LiGaSnS4 (I-4)

LiGaSnS4 was modelled from AgGaSnS4 (I-4; itself a constructed crystal) by replacing Ag by Li.

We optimised the atoms and lattice with plane-wave r2SCAN in our DFT code, keeping the symmetry. We then ran the hybrid HSE06 (our DFT code) on the result. For comparison we relaxed it with PBEsol (our DFT code) and the machine-learned potential PET-OMAD-S.

Computing times, on virtual CPUs of a shared AMD EPYC server
Method | k-points | One run
r2SCAN (our DFT code) | 6×6×6 | 48 s on 1 CPU
PBEsol (our DFT code) | 6×6×6 | 32 s on 1 CPU
r2SCAN+SOC (our DFT code) | 6×6×6 | 94 s on 1 CPU
mBEEF (VASP) | 6×6×6 | not given
RS-DDH (our DFT code) | 4×4×4 | 59 s on 1 CPU
HSE06 (our DFT code) | 3×3×3 | 38 s on 1 CPU
PET-OMAD-S | n/a | under 1 s on 1 CPU
One run is the wall time to compute the 7-atom cell from scratch, at fixed geometry with those k-points, plus any analysis of its bands, orbitals and charges, which differs between methods. One run of RS-DDH (our DFT code) leaves out the run for its permittivity. Semilocal runs correct the energies, forces and stresses of HSE06 (our DFT code) for a coarse k-mesh, and a single run's time leaves them out.

The formation energy's elemental references include the S8 molecule. The HSE06 k-mesh is coarse, which can put its gap about 0.05 eV off.

The crystal is tetragonal (I-4). Its primitive cell in extended XYZ format, in Å:
7
Lattice="-2.8398 2.8398 5.0889 2.8398 -2.8398 5.0889 2.8398 2.8398 -5.0889" pbc="T T T"
S 1.436 -1.365 3.715
S 1.474 1.404 1.374
S 1.404 4.205 -1.374
S 1.365 1.436 6.463
Ga 2.84 0 2.544
Li 0 0 0
Sn 0 0 5.089

Li has 4 S at 2.46 Å; Ga has 4 S at 2.28 Å; Sn has 4 S at 2.41 Å.

At 0 K, r2SCAN finds no imaginary vibration at the zone centre.

Property | r2SCAN | HSE06 | PBEsol | PET-OMAD-S
Band gap (eV) | 2.75 | 3.37 | 2.23 | n/a
Formation energy (eV/atom) | −0.881 | n/a | −0.743 | −0.735
Volume per atom (Å³) | 23.45 | n/a | 22.78 | 22.68
Mean static permittivity | 7.9 | n/a | 8.7 | n/a
Bulk modulus (GPa) | n/a | n/a | 27 | 25
Harmonic-mean electron mass (m_e) | 0.417 | 0.392 | 0.350 | n/a
Harmonic-mean hole mass (m_e) | 0.76 | 0.76 | 0.81 | n/a

In r2SCAN the gap is direct; the valence edge is mainly S p; the conduction edge is mainly S p and Sn s.